Relaxed crystal structures

CrO(OH) (Pmn21), relaxed in PBE:
{"group": "Pmn2_1", "cell": {"a": 2.939, "b": 4.387, "c": 4.918}, "sites": [["Cr", "2a", 0, 0.2332, 0], ["O", "2a", 0, 0.4874, 0.3545], ["O", "2a", 0, 0.0124, 0.6517], ["H", "2a", 0, 0.2989, 0.4819]]}

CrO(OH) (R3m), relaxed in PBE:
{"group": "R3m", "cell": {"a": 2.989, "c": 13.639}, "sites": [["Cr", "3a", 0, 0, 0], ["O", "3a", 0, 0, 0.411], ["O", "3a", 0, 0, 0.5955], ["H", "3a", 0, 0, 0.4882]]}

AlCrO2(OH)2 (Pmc21), relaxed in PBE:
{"group": "Pmc2_1", "cell": {"a": 2.905, "b": 4.48, "c": 9.738}, "sites": [["Cr", "2a", 0, 0.7999, 0.855], ["Al", "2b", 0.5, 0.6922, 0.1371], ["O", "2a", 0, 0.4476, 0.1865], ["O", "2a", 0, 0.9395, 0.0553], ["H", "2a", 0, 0.1525, 0.0911], ["O", "2b", 0.5, 0.0662, 0.7962], ["O", "2b", 0.5, 0.5472, 0.9427], ["H", "2b", 0.5, 0.3379, 0.9011]]}

AlCrO3 (R3c), relaxed in PBE:
{"group": "R3c", "cell": {"a": 4.925, "c": 13.343}, "sites": [["Cr", "6a", 0, 0, 0.349], ["Al", "6a", 0, 0, 0.1479], ["O", "18b", 0.2939, -0.0186, 0.2484]]}

AlO(OH) (R3m), no spin, relaxed in PBE:
{"group": "R3m", "cell": {"a": 2.887, "c": 13.486}, "sites": [["Al", "3a", 0, 0, 0], ["O", "3a", 0, 0, 0.4118], ["O", "3a", 0, 0, 0.6014], ["H", "3a", 0, 0, 0.4888]]}

AlCrO2(OH)2 (Pc), relaxed in PBE:
{"group": "Pc", "cell": {"a": 4.811, "b": 5.911, "c": 5.071, "beta": 110.42}, "sites": [["Cr", "2a", 0, 0.1228, 0], ["Al", "2a", -0.0086, 0.6209, -0.0051], ["O", "2a", 0.2307, 0.1377, 0.4185], ["O", "2a", 0.2259, 0.618, 0.4003], ["O", "2a", 0.787, 0.1351, 0.5888], ["O", "2a", 0.7925, 0.6196, 0.6004], ["H", "2a", 0.4645, 0.1344, 0.4903], ["H", "2a", 0.4568, 0.6211, 0.4816]]}

LiCrO2 (R-3m), relaxed in PBE:
{"group": "R-3m", "cell": {"a": 2.892, "c": 14.592}, "sites": [["Cr", "3a", 0, 0, 0], ["Li", "3b", 0, 0, 0.5], ["O", "6c", 0, 0, 0.2573]]}

Al3Cr2O5(OH)5 (Cm), relaxed in PBE:
{"group": "Cm", "cell": {"a": 5.101, "b": 14.624, "c": 4.815, "beta": 110.81}, "sites": [["Cr", "4b", 0, 0.0998, 0.005], ["Al", "4b", 0.9966, 0.3, 0.995], ["Al", "2a", 0.9997, 0.5, 0.9969], ["O", "4b", 0.4209, 0.0997, 0.2312], ["O", "4b", 0.4026, 0.2959, 0.2308], ["O", "2a", 0.3971, 0.5, 0.2369], ["O", "4b", 0.5893, 0.0999, 0.7966], ["O", "4b", 0.6019, 0.2972, 0.7967], ["O", "2a", 0.6076, 0.5, 0.792], ["H", "4b", 0.4906, 0.1, 0.4628], ["H", "4b", 0.4843, 0.2978, 0.4625], ["H", "2a", 0.485, 0.5, 0.4715]]}
